Relaxed surfaces of ZnGaLiSi3S3 (Pmc21)

Miller indices refer to the conventional cell with roughly a = 3.8 Å, b = 60.3 Å, c = 6.3 Å. A slab's termination, or an adsorbate's site, needn't be the most stable one. Unless it was free, the lattice is the bulk crystal's, which may come from another functional.

A (010) slab (8 Ga, 8 Li, 24 S, 24 Si and 8 Zn atoms), relaxed in r2SCAN+rVV10 with the first 60 atoms held:
72
Lattice="3.7748 0 0 0 6.2821 0 0 0 72.0262" pbc="T T F"
S 1.887 0.665 11.504
Zn 1.887 2.988 11.47
S 1.887 3.812 13.644
Zn 1.887 6.151 13.679
Zn 0 3.004 14.745
S 0 0.669 14.78
S 0 3.81 16.927
Zn 0 6.145 16.961
Zn 1.887 3.01 18.028
S 1.887 0.671 18.062
S 1.887 3.806 20.202
Zn 1.887 6.129 20.237
S 0 0.694 21.34
Zn 0 3.085 21.376
S 0 3.865 23.504
Ga 0 6.098 23.506
S 1.887 0.649 24.538
Li 1.887 3.076 24.677
Li 1.887 6.23 26.896
S 1.887 3.798 26.99
S 0 0.799 28.107
Ga 0 3.092 28.122
S 0 3.939 30.222
Ga 0 6.228 30.211
S 1.887 0.654 31.353
Li 1.887 3.079 31.398
S 1.887 3.799 33.69
Li 1.887 6.221 33.699
S 0 0.858 34.943
Ga 0 3.205 34.907
Si 0 0.23 37.027
Si 0 4.16 37.092
Si 1.887 1.039 38.145
Si 1.887 3.39 38.218
Si 1.887 0.232 40.36
Si 1.887 4.165 40.422
Si 0 1.024 41.487
Si 0 3.375 41.538
Si 0 0.231 43.698
Si 0 4.162 43.743
Si 1.887 1.021 44.822
Si 1.887 3.372 44.863
Si 1.887 0.231 47.03
Si 1.887 4.162 47.071
Si 0 1.021 48.15
Si 0 3.372 48.194
Si 0 0.234 50.355
Si 0 4.165 50.406
Si 1.887 1.024 51.47
Si 1.887 3.373 51.533
Si 1.887 0.249 53.674
Si 1.887 4.18 53.748
Si 0 1.019 54.801
Si 0 3.371 54.865
S 0 3.999 56.95
Ga 0 0.064 56.986
S 1.887 0.658 58.203
Li 1.887 3.08 58.194
S 1.887 3.795 60.54
Li 1.887 6.22 60.495
S 1.887 3.715 7.097
Li 1.887 6.068 7.272
S 0 0.724 8.214
Ga 0 2.978 8.167
Zn 0 6.21 10.346
S 0 3.826 10.362
S 0 0.789 61.699
Ga 0 3.072 61.667
S 0 3.94 63.77
Ga 0 6.26 63.831
Li 1.887 2.938 64.739
S 1.887 0.578 65.008

A (132) slab (40 Ga, 40 Li, 120 S, 120 Si and 40 Zn atoms), relaxed in r2SCAN+rVV10 with the first 131 atoms held:
360
Lattice="9.8215 0 0 -1.1166 60.6202 0 0 0 25.9094" pbc="T T F"
Ga 8.67 15.125 10.796
Si 5.404 23.192 10.785
Si 7.349 28.75 10.836
Si 8.811 38.826 10.846
Li 3.196 45.626 10.813
Zn 4.651 55.719 10.816
Si 0.483 25.319 11.028
Si 1.934 35.387 11.025
S 7.683 2.853 11.096
S 3.657 43.284 11.088
S 9.216 12.958 11.195
S 5.15 53.535 11.157
S 2.769 4.978 11.347
Li 2.302 9.487 11.325
Zn -0.312 60.11 11.281
S 4.305 15.058 11.448
Ga 3.835 19.777 11.447
Si 0.998 23.046 11.379
Si 2.438 33.125 11.363
S 8.565 45.604 11.365
Li 8.113 50.094 11.358
S 0.22 55.686 11.393
Zn 5.715 1.69 11.546
Li 7.221 11.69 11.6
Si 5.9 25.308 11.64
Si 5.392 29.79 11.565
Si 7.351 35.365 11.635
Si 6.843 39.866 11.562
Li 3.194 52.299 11.614
Ga 1.826 41.986 11.688
Si 8.852 21.866 11.827
Si 0.482 31.942 11.824
S 7.669 9.284 11.853
S 3.656 49.936 11.888
S 5.114 60.07 11.901
Zn 0.857 6.065 12.136
Li 2.303 16.16 12.13
S 9.253 19.74 12.057
Zn 8.049 56.715 12.077
S 1.32 1.581 12.157
S 2.763 11.718 12.152
Si 0.987 29.677 12.164
Si 2.436 39.729 12.156
Ga 6.661 46.659 12.159
S 8.562 52.371 12.175
Ga 5.685 8.192 12.293
S 7.244 41.877 12.29
Li 7.215 18.444 12.406
Si 4.446 21.858 12.437
Si 3.943 26.344 12.369
Si 5.898 31.91 12.432
Si 5.393 36.412 12.363
Ga 1.754 48.733 12.413
Zn 3.152 58.906 12.358
Si 8.852 28.49 12.625
Si 0.493 38.537 12.632
S 6.247 5.96 12.704
S 7.673 16.05 12.672
S 3.661 56.674 12.705
S 2.296 46.57 12.808
Zn 9.179 2.604 12.877
Ga 0.861 12.762 12.947
Li 5.206 43.053 12.936
Ga 6.578 53.327 12.861
S 1.356 8.106 12.986
S 2.764 18.37 12.954
Si -0.462 26.221 12.966
Si 0.989 36.278 12.96
S 8.575 58.798 12.965
Zn 4.255 4.799 13.125
S 7.207 48.67 13.061
Ga 5.769 14.837 13.193
Si 2.502 22.903 13.182
Si 4.447 28.461 13.233
Si 3.942 32.954 13.162
Si 5.909 38.537 13.244
Li 0.294 45.337 13.21
Zn 1.749 55.431 13.214
Si 7.402 25.031 13.425
Si 8.854 35.099 13.422
S 4.781 2.564 13.493
S 0.755 42.995 13.485
S 6.314 12.669 13.592
S 2.248 53.246 13.555
S 9.688 4.689 13.745
Li 9.222 9.199 13.722
Zn 6.608 59.821 13.679
S 1.403 14.769 13.845
Ga 0.933 19.488 13.844
Si 7.918 22.758 13.776
Si -0.463 32.837 13.76
S 5.663 45.316 13.762
Li 5.212 49.805 13.755
S 7.14 55.398 13.79
Zn 2.814 1.401 13.943
Li 4.319 11.401 13.997
Si 2.998 25.02 14.037
Si 2.491 29.501 13.963
Si 4.449 35.076 14.032
Si 3.941 39.577 13.959
Li 0.293 52.01 14.011
Ga 8.745 41.697 14.085
Si 5.95 21.578 14.224
Si 7.402 31.653 14.222
S 4.768 8.995 14.25
S 0.754 49.647 14.285
S 2.213 59.782 14.298
Zn 7.777 5.776 14.533
S -0.138 11.429 14.549
Li 9.223 15.871 14.527
S 6.352 19.451 14.454
Zn 5.147 56.426 14.474
S 8.24 1.293 14.554
Si 7.907 29.388 14.561
Si -0.465 39.44 14.553
Ga 3.76 46.37 14.556
S 5.66 52.083 14.572
Ga 2.784 7.904 14.69
S 4.343 41.589 14.687
Li 4.314 18.156 14.803
Si 1.544 21.57 14.834
Si 1.042 26.056 14.766
Si 2.996 31.621 14.83
Si 2.492 36.124 14.761
Ga 8.673 48.444 14.81
Zn 0.25 58.618 14.755
Si 5.951 28.201 15.022
Si 7.413 38.249 15.029
S 3.345 5.672 15.101
S 4.771 15.761 15.069
S 0.76 56.386 15.102
S 1.605 59.83 7.005
S 7.417 2.43 7.112
S 3.468 10.067 7.057
Si 7.078 32.936 7.146
S 0.193 49.738 7.218
S 8.449 12.203 7.273
S 5.6 20.871 7.284
S 4.129 52.931 7.25
Si 0.093 21.742 7.446
Si 0.782 26.843 7.386
Si 4.712 29.445 7.425
Si 7.852 41.024 7.535
S 3.048 41.276 7.626
Zn 3.092 58.176 7.653
S 3.596 16.806 7.838
Si 6.651 30.757 7.796
Si 6.884 36.786 7.768
Li 2.376 51.3 7.766
S -0.31 57.059 7.846
S 2.258 6.592 7.869
S 7.449 8.773 7.943
Si 5.835 22.892 7.918
S 8.027 46.933 7.949
Zn -0.321 59.307 8.037
Ga 2.112 8.84 8.058
Li 3.978 19.143 8.138
S 3.605 49.228 8.088
S 4.815 59.548 8.08
Zn 6.407 6.952 8.232
Li 8.893 17.184 8.205
S 8.968 19.652 8.197
Si 1.252 31.629 8.196
Si -0.37 33.402 8.154
Si 2.439 37.047 8.226
Si 6.739 39.072 8.217
Ga 8.139 49.123 8.242
Zn 5.726 2.845 8.325
Si 8.262 23.434 8.292
Li 1.756 43.242 8.303
Si 0.632 29.252 8.366
Si 1.994 39.485 8.359
Ga 7.105 13.177 8.53
Si 3.1 26.01 8.478
Si 5.049 27.392 8.473
Si 4.727 35.897 8.49
Ga 1.596 48.421 8.482
S 0.915 3.095 8.576
Li 5.255 9.943 8.578
S 6.628 42.824 8.572
S 8.098 53.723 8.634
Ga 2.875 54.002 8.561
Si 5.301 33.506 8.737
Zn 0.673 5.283 8.778
S 2.403 13.351 8.752
Li 6.422 45.375 8.789
S 1.625 46.112 8.812
Zn 7.874 55.921 8.817
Zn 2.828 60.514 8.846
Zn 8.681 2.093 8.914
Li 0.298 12.09 8.943
Ga 2.264 15.54 8.894
Si 3.809 23.702 8.881
Li 5.946 52.678 8.942
S 5.54 5.161 9.046
S 7.295 15.402 8.999
Si 8.971 25.686 9.028
S 3.121 56.2 8.998
Ga 6.933 20.21 9.121
Si 0.509 35.63 9.111
Si -0.219 40.26 9.124
Si 8.369 30.023 9.174
Si 1.82 22.263 9.276
Si 3.314 32.178 9.332
Ga 4.618 41.939 9.393
S 6.649 50.261 9.448
S 8.108 60.404 9.472
S 0.693 9.698 9.602
Li 5.2 16.465 9.615
S 2.469 20.184 9.605
Zn 3.633 6.397 9.738
Si 3.987 29.923 9.688
Ga -0.355 46.694 9.703
Zn 1.025 57.058 9.718
S 4.238 1.943 9.786
S 5.659 12.012 9.831
Si 8.264 36.724 9.804
Si 5.274 39.763 9.841
S 1.58 52.684 9.815
Ga 8.594 8.55 9.871
Si 6.861 26.636 9.865
S 0.332 42.239 9.916
Zn 6.109 59.223 9.882
Ga 4.723 49.005 10.035
Li 0.497 19.02 10.075
Si 7.405 22.287 10.105
Si 8.769 32.184 10.07
S 0.64 16.489 10.214
S 9.105 6.281 10.332
Si 1.967 28.853 10.255
Si 3.253 38.738 10.259
S 6.553 56.973 10.346
Zn 2.185 2.901 10.42
S 5.706 18.7 10.426
S 5.236 46.821 10.377
Ga -0.433 53.604 10.435
S 4.366 8.432 10.494
Ga 3.745 13.043 10.54
Li 8.077 43.245 10.542
S 0.365 48.843 10.516
Si 2.407 26.585 10.625
Si 3.895 36.495 10.566
S 1.69 59.142 10.597
Si 6.744 33.283 10.71
Zn 7.148 5.045 10.754
S -0.669 46.273 15.125
Zn 6.258 2.256 15.202
Ga 3.727 53.033 15.216
Ga 7.813 12.507 15.295
Si 7.925 35.98 15.339
S 5.612 58.529 15.33
S 8.145 7.865 15.406
S -0.052 18.069 15.37
Si 6.465 25.943 15.366
S 4.218 48.42 15.437
Zn 1.391 4.539 15.472
Ga 2.895 14.587 15.543
Si -0.371 22.774 15.528
Si 1.035 32.65 15.542
Li 2.243 42.689 15.489
Si 1.755 28.077 15.694
Si 2.911 38.218 15.656
Zn 8.639 55.143 15.66
Si 4.509 24.729 15.774
S 1.756 2.274 15.925
Si 5.937 34.844 15.854
S 7.701 42.676 15.894
Li 7.231 45.069 15.852
S 3.305 12.36 15.975
S -0.821 52.901 15.963
S 6.764 4.402 16.074
S 2.819 45.007 16.06
S 4.292 55.114 16.149
Zn 3.603 59.381 16.131
S 8.271 14.556 16.232
Si 4.973 22.469 16.157
Si 6.427 32.518 16.209
Ga 8.085 19.394 16.275
Li 6.065 8.81 16.377
Si -0.197 29.204 16.388
Li 2.073 49.257 16.365
Zn 9.479 1.274 16.521
Ga 0.089 7.414 16.546
Si 0.012 24.89 16.529
Si 1.633 34.721 16.477
Si 0.81 39.001 16.476
Ga 5.949 41.332 16.517
S 1.841 8.778 16.645
S 7.619 49.403 16.598
Li 1.166 11.234 16.653
Si 4.348 31.417 16.747
Ga 5.987 47.905 16.715
Zn 7.241 57.93 16.723
S -0.898 59.555 16.709
S 6.769 11.155 16.838
Si 2.879 21.414 16.765
S 2.749 51.702 16.817
Li 6.901 51.709 16.827
S 5.263 0.917 16.859
Si 6.395 38.989 16.968
Ga 0.918 46.067 16.975
Zn 2.271 55.993 16.951
Li 1.631 17.881 17.092
S 3.636 19.349 17.101
Si 5.151 29.153 17.072
Ga 1.002 53.057 17.148
Li 6.188 15.819 17.249
Si -0.57 35.369 17.232
Zn 3.539 2.395 17.278
Zn 5.037 5.516 17.316
Ga 5.101 12.63 17.276
Si 8.739 21.527 17.324
Zn 8.56 4.183 17.442
S 2.013 15.492 17.438
Si 7.699 25.749 17.394
Si 3.372 27.641 17.417
Si 0.438 31.315 17.36
S 0.56 5.488 17.539
Ga 0.284 14.101 17.48
Si 4.315 38.039 17.515
S 1.352 40.87 17.453
Zn 0.868 58.732 17.641
Si 8.05 28.116 17.736
Li -0.486 42.594 17.679
Zn 6.098 54.578 17.718
S 7.818 56.062 17.654
S 6.966 18.141 17.864
Si 1.806 24.105 17.865
Si 3.418 33.969 17.893
Si 9.111 37.6 17.864
Li 4.307 44.687 17.909
S 6.281 46.128 17.869
S 0.967 48.035 17.932
S 2.873 58.097 17.926
Si 6.511 22.333 17.964
Si 3.893 25.345 17.953
Si 7.964 31.713 18.01
Ga 3.559 40.309 18.013
Ga 5.668 19.995 18.1
Si 5.411 35.562 18.056
S 5.377 7.488 18.158
Si 7.424 33.982 18.165
Zn 6.339 2.384 18.328
S 4.759 42.208 18.275
Li 3.217 7.908 18.408
S 0.124 44.613 18.434
S 8.593 2.18 18.477
Si 1.248 21.942 18.453
S 0.211 12.29 18.597
Si 2.78 31.785 18.581
Li 8.753 46.695 18.65
S 1.538 54.594 18.601
Li 7.641 12.625 18.663
S 5.908 52.719 18.732
Li 3.621 52.975 18.732
S 4.525 3.71 18.777
S 5.591 13.997 18.811
Si 6.759 29.694 18.789
Si 7.07 37.793 18.923
Si 6.158 24.592 19.068

A (010) slab (8 Ga, 8 Li, 24 S, 24 Si and 8 Zn atoms), relaxed in r2SCAN+rVV10 with the first 60 atoms held:
72
Lattice="3.7748 0 0 0 6.2821 0 0 0 71.9538" pbc="T T F"
S 1.887 0.657 11.438
Li 1.887 3.089 11.531
Li 1.887 6.217 13.751
S 1.887 3.79 13.89
S 0 0.724 14.924
Ga 0 2.957 14.921
S 0 3.835 17.088
Zn 0 6.226 17.052
S 1.887 0.665 18.225
Zn 1.887 2.988 18.191
S 1.887 3.812 20.365
Zn 1.887 6.151 20.4
S 0 0.669 21.501
Zn 0 3.004 21.466
S 0 3.81 23.648
Zn 0 6.145 23.683
Zn 1.887 3.01 24.749
S 1.887 0.671 24.783
S 1.887 3.806 26.923
Zn 1.887 6.129 26.958
S 0 0.694 28.061
Zn 0 3.085 28.097
S 0 3.865 30.225
Ga 0 6.098 30.227
S 1.887 0.649 31.259
Li 1.887 3.076 31.398
Li 1.887 6.23 33.617
S 1.887 3.798 33.711
S 0 0.799 34.828
Ga 0 3.092 34.843
S 0 3.939 36.943
Ga 0 6.228 36.932
S 1.887 0.654 38.074
Li 1.887 3.079 38.119
S 1.887 3.799 40.411
Li 1.887 6.221 40.42
Ga 0 3.205 41.628
S 0 0.858 41.664
Si 0 0.23 43.748
Si 0 4.16 43.813
Si 1.887 1.039 44.866
Si 1.887 3.39 44.939
Si 1.887 0.232 47.081
Si 1.887 4.165 47.143
Si 0 1.024 48.208
Si 0 3.375 48.259
Si 0 0.231 50.419
Si 0 4.162 50.464
Si 1.887 1.021 51.543
Si 1.887 3.372 51.584
Si 1.887 0.231 53.751
Si 1.887 4.162 53.792
Si 0 1.021 54.871
Si 0 3.372 54.915
Si 0 0.234 57.076
Si 0 4.165 57.127
Si 1.887 1.024 58.191
Si 1.887 3.373 58.254
Si 1.887 0.249 60.395
Si 1.887 4.18 60.469
S 1.887 3.723 7.009
Li 1.887 6.082 7.248
S 0 0.797 8.214
Ga 0 3.116 8.181
S 0 3.931 10.316
Ga 0 6.217 10.318
Si 0 1.005 61.538
Si 0 3.359 61.569
S 0 4.009 63.651
Ga 0 0.106 63.764
Li 1.887 2.93 64.622
S 1.887 0.59 65.02

A (132) slab (40 Ga, 40 Li, 120 S, 120 Si and 40 Zn atoms), relaxed in r2SCAN+rVV10 with the first 133 atoms held:
360
Lattice="9.8215 0 0 -1.1166 60.6202 0 0 0 26.0417" pbc="T T F"
S 1.403 14.769 10.835
Ga 0.933 19.488 10.834
Zn 2.814 1.401 10.934
Si 3.941 39.577 10.949
Li 4.319 11.401 10.988
Si 2.998 25.02 11.028
Si 2.491 29.501 10.953
Si 4.449 35.076 11.022
Li 0.293 52.01 11.001
Ga 8.745 41.697 11.075
S 4.768 8.995 11.241
Si 5.95 21.578 11.215
Si 7.402 31.653 11.212
S 0.754 49.647 11.275
S 2.213 59.782 11.288
S 6.352 19.451 11.445
S 8.24 1.293 11.545
Zn 7.777 5.776 11.524
S -0.138 11.429 11.54
Li 9.223 15.871 11.518
Si -0.465 39.44 11.543
Ga 3.76 46.37 11.547
Zn 5.147 56.426 11.465
Si 7.907 29.388 11.551
S 5.66 52.083 11.563
Ga 2.784 7.904 11.68
S 4.343 41.589 11.677
Zn 0.25 58.618 11.745
Li 4.314 18.156 11.794
Si 1.544 21.57 11.824
Si 1.042 26.056 11.756
Si 2.996 31.621 11.82
Si 2.492 36.124 11.751
Ga 8.673 48.444 11.8
Si 5.951 28.201 12.012
Si 7.413 38.249 12.02
S 3.345 5.672 12.092
S 4.771 15.761 12.059
S 0.76 56.386 12.093
S -0.606 46.281 12.196
Ga 3.676 53.039 12.249
Zn 6.278 2.315 12.265
Ga 7.781 12.473 12.335
S -0.138 18.081 12.341
Si 7.909 35.989 12.348
Li 2.305 42.764 12.324
S 8.276 7.818 12.373
Si 6.458 25.933 12.354
S 4.305 48.381 12.449
S 5.674 58.51 12.353
Zn 1.353 4.511 12.512
Si 1.04 32.665 12.55
Ga 2.867 14.548 12.581
Si -0.399 22.614 12.57
Si 1.546 28.173 12.621
Si 3.008 38.249 12.631
Li 7.214 45.049 12.597
Zn 8.669 55.142 12.601
Si 4.501 24.742 12.813
Si 5.953 34.81 12.81
S 1.88 2.276 12.881
S 7.675 42.707 12.873
S -0.653 52.958 12.942
S 3.412 12.381 12.98
S 6.787 4.401 13.132
Li 6.32 8.91 13.11
Si 6.456 32.548 13.148
S 2.762 45.027 13.15
Li 2.31 49.517 13.143
Zn 3.706 59.533 13.066
S 8.323 14.481 13.233
Ga 7.853 19.2 13.232
Si 5.017 22.469 13.164
S 4.238 55.109 13.178
Zn 9.734 1.113 13.331
Si 1.04 39.288 13.346
Li 1.418 11.113 13.385
Si 0.096 24.731 13.425
Si -0.411 29.213 13.35
Si 1.548 34.788 13.42
Li 7.212 51.722 13.398
Ga 5.844 41.409 13.473
S 1.866 8.707 13.638
Si 3.049 21.289 13.612
Si 4.5 31.365 13.609
S 7.674 49.359 13.673
S -0.689 59.493 13.686
S 3.45 19.163 13.842
S 5.338 1.004 13.942
Zn 4.875 5.488 13.921
S 6.782 11.141 13.937
Li 6.322 15.583 13.915
Si 5.006 29.1 13.949
Si 6.455 39.152 13.94
Ga 0.858 46.082 13.944
Zn 2.246 56.138 13.862
S 2.759 51.794 13.96
Ga -0.118 7.615 14.078
Si -0.41 35.835 14.148
S 1.441 41.3 14.074
Zn 7.17 58.329 14.143
Li 1.412 17.867 14.191
Si 8.464 21.281 14.222
Si 7.962 25.767 14.154
Si 0.095 31.333 14.217
Ga 5.772 48.156 14.197
Si 3.049 27.913 14.41
Si 4.512 37.96 14.417
S 0.444 5.383 14.489
S 1.869 15.473 14.456
S 7.679 56.097 14.49
S 6.314 45.993 14.593
Ga 0.775 52.75 14.646
Zn 3.376 2.027 14.662
Ga 4.879 12.185 14.732
S 6.782 17.793 14.738
Si 5.007 35.701 14.745
Li -0.597 42.475 14.721
S 5.374 7.529 14.77
Si 3.557 25.644 14.751
S 1.403 48.093 14.846
S 2.772 58.221 14.75
Zn 8.273 4.222 14.91
Si 7.96 32.377 14.947
Ga -0.035 14.26 14.978
Si 6.521 22.326 14.967
Si 8.466 27.884 15.018
Si 0.106 37.96 15.028
Li 4.313 44.76 14.994
Zn 5.768 54.854 14.998
Si 1.599 24.454 15.21
Si 3.051 34.522 15.207
S 4.773 42.418 15.27
Si 7.176 21.81 7.024
Si 4.284 39.298 7.26
S 7.084 56.036 7.295
S 1.965 59.356 7.31
S 1.186 15.615 7.432
Si 2.839 29.274 7.417
S 6.153 19.774 7.517
Si 0.343 25.778 7.56
Si 1.799 35.808 7.552
S 8.874 6.936 7.726
S 5.112 9.631 7.67
Si 7.072 28.069 7.714
S 1.119 49.943 7.673
Li 7.576 43.469 7.752
S 4.923 47.76 7.843
Si 3.755 37.152 7.939
S 7.807 2.982 7.97
Li 2.987 17.131 8.049
Si 2.283 27.11 7.985
Si 8.46 37.988 7.962
Ga 8.573 54.46 8.02
Si 6.051 23.573 8.133
S 3.64 43.247 8.051
S 4.91 53.255 8.055
S 2.793 5.213 8.163
S 8.965 12.815 8.173
S 8.163 45.624 8.176
Li 2.966 51.494 8.249
Zn 5.055 55.469 8.233
Zn 7.569 5.158 8.345
S 4.594 15.26 8.299
Li 3.565 45.624 8.292
Zn 2.094 3.218 8.371
Li 2.932 9.739 8.414
Li 6.697 11.439 8.374
Ga 9.106 14.994 8.402
Si 5.257 29.615 8.399
Si 7.877 33.37 8.372
Si 6.576 39.493 8.408
Li 8.766 49.924 8.38
S 0.43 55.847 8.368
Si 6.112 25.901 8.545
Si 7.573 35.774 8.528
Zn 0.26 59.678 8.521
Si 0.714 23.703 8.587
Si 0.304 32.224 8.695
Si 2.137 33.772 8.651
S 8.183 8.615 8.79
Ga 2.615 14.393 8.77
Ga 4.372 20.181 8.817
Si 8.846 22 8.756
S 5.279 60.07 8.752
Zn 6.203 1.654 8.904
S -0.207 19.938 8.871
S 2.641 12.127 9.038
Si 1.039 29.761 8.986
Si 2.535 39.586 9.017
Ga 2.176 41.993 9.024
S 4.206 49.339 9.017
S 8.378 52.489 8.983
Zn 0.872 6.241 9.11
S 7.265 41.505 9.065
Zn 3.226 59.037 9.138
S 1.21 1.459 9.199
Ga 6.578 46.765 9.167
Zn 8.215 56.795 9.209
Ga 5.854 8.354 9.263
Li 7.52 18.804 9.301
Si 5.982 31.895 9.271
Si 3.97 26.367 9.387
Si 5.417 36.331 9.35
Ga 1.901 48.795 9.367
Si 4.49 22.401 9.459
Si 8.753 28.484 9.466
Si 0.421 38.431 9.543
S 7.702 16.195 9.618
S 3.744 56.711 9.645
S 6.096 6.057 9.788
S 1.598 8.267 9.843
S 3.009 18.632 9.811
Li 5.23 42.965 9.835
Ga 6.335 53.187 9.752
Zn 9.107 2.642 9.868
Ga 0.632 12.617 9.896
Si -0.37 26.196 9.851
Si 1.082 36.138 9.853
Li 0.005 45.424 9.938
S 2.154 46.586 9.88
S 7.397 48.755 10
S 8.57 58.88 9.989
Zn 4.143 4.861 10.055
Si 2.35 22.998 10.145
Si 3.928 32.977 10.07
Ga 5.795 14.89 10.195
Zn 1.823 55.365 10.16
Si 4.449 28.483 10.267
Si 5.871 38.418 10.317
S 4.75 2.619 10.426
Si 7.428 25.059 10.385
Si 8.86 35.116 10.424
S 0.659 43.04 10.401
S 6.321 12.714 10.535
S 2.299 53.183 10.507
Zn 6.498 59.838 10.627
S 9.725 4.753 10.706
S 5.601 45.34 10.741
Li 9.439 9.108 10.788
Si 7.93 22.761 10.768
Si -0.48 32.85 10.795
S 7.114 55.34 10.804
Li 5.498 49.721 10.935
S 0.476 12.107 15.31
Li -0.595 49.157 15.316
S 8.862 1.983 15.36
Zn 0.773 59.126 15.409
S 3.848 4.101 15.466
Si 2.041 22.194 15.544
Si 3.562 32.276 15.527
S -0.05 44.693 15.527
Li 3.387 8.604 15.617
S 5.302 14.264 15.608
Ga 5.032 19.008 15.586
S 6.418 52.618 15.586
S 1.196 54.835 15.588
Si 6.48 28.946 15.737
Si 7.913 38.965 15.724
Zn 6.779 1.018 15.814
Si 7.11 24.414 15.858
Si 8.682 34.384 15.887
Ga 2.991 41.015 15.9
Li 4.322 51.443 15.897
Si 1.622 31.033 15.959
S 8.905 8.423 16.063
S 4.69 49.067 16.105
S 6.08 59.294 16.08
Si -0.041 21.175 16.189
S 2.48 0.652 16.259
Zn 1.964 5.142 16.328
S 3.901 10.874 16.286
Ga 7.816 45.558 16.291
S 0.194 51.391 16.33
Ga 6.886 7.499 16.435
S 0.684 19.074 16.369
Si 2.069 28.74 16.381
Si 3.493 38.708 16.403
S 8.247 40.995 16.448
Zn -0.942 55.617 16.431
Li 3.174 15.3 16.568
Si 5.165 25.507 16.608
Si 6.697 35.494 16.558
Ga 2.799 47.771 16.609
Li 8.371 17.627 16.678
Si 5.591 21.078 16.657
Si 6.98 31.064 16.682
Zn 4.072 58.133 16.708
S 7.291 5.141 16.782
S 8.783 15.207 16.801
Li 8.956 10.885 16.892
Ga 7.074 13.763 16.861
Si -0.052 27.722 16.943
Si 1.412 37.592 16.931
Zn 2.951 54.397 16.935
S 4.709 55.876 16.852
S 8.111 47.806 16.979
Ga 2.038 12.021 17.149
S 3.359 45.68 17.106
S -0.263 57.792 17.069
Zn 0.572 1.651 17.21
S 3.862 17.786 17.222
Si 0.791 25.47 17.201
Ga 8.099 52.212 17.208
S 2.489 7.107 17.344
Si 2.24 35.386 17.293
Li 1.509 44.147 17.293
Si 3.534 22.012 17.383
Si 8.805 24.012 17.409
Zn 5.141 4.067 17.462
Ga 2.556 19.693 17.508
Si 4.882 32.046 17.483
Si 7.325 37.597 17.513
Li 6.067 41.858 17.497
Zn 7.841 59.291 17.451
Si 5.811 27.641 17.558
Zn 4.297 0.482 17.709
Si 0.381 33.973 17.715
S 1.803 41.806 17.742
Zn 5.769 53.911 17.732
S 5.954 1.938 17.803
Zn 9.104 4.543 17.765
Li 0.749 8.561 17.893
Ga 0.139 40.261 17.869
S 6.859 44.41 17.917
Li 5.507 10.563 18.037
Si 7.48 20.648 17.99
Si 3.613 24.404 18.01
Si 5.205 34.413 18.014
Li 6.232 48.914 17.985
S 1.2 3.711 18.104
Si 8.694 30.143 18.056
Si 0.802 31.589 18.097
Si 5.117 38.327 18.126
Li 2.019 51.182 18.079
S 3.811 52.728 18.105
Ga 4.458 6.315 18.151
S 7.328 12.138 18.224
S 2.234 13.952 18.157
Si 3.513 28.143 18.232
Ga -0.387 49.082 18.165
S 8.033 54.3 18.16
Si 3.06 30.516 18.335
S 5.967 8.068 18.402
Si 9.298 21.982 18.4
Ga 5.42 46.288 18.442
S 1.775 48.862 18.518
Zn 0.861 59.308 18.466
S 0.903 10.695 18.559
S 3.1 59.053 18.641
S 7.679 18.712 18.739
Si -0.234 38.011 18.718
Li 0.073 12.976 18.817
Li 5.531 17.968 18.819
Si 8.147 27.966 18.778
Si 3.948 36.116 18.806
S 0.164 0.058 18.882
S 7.913 50.644 18.872
Si 2.292 26.008 19.029
S 5.2 40.057 19.225
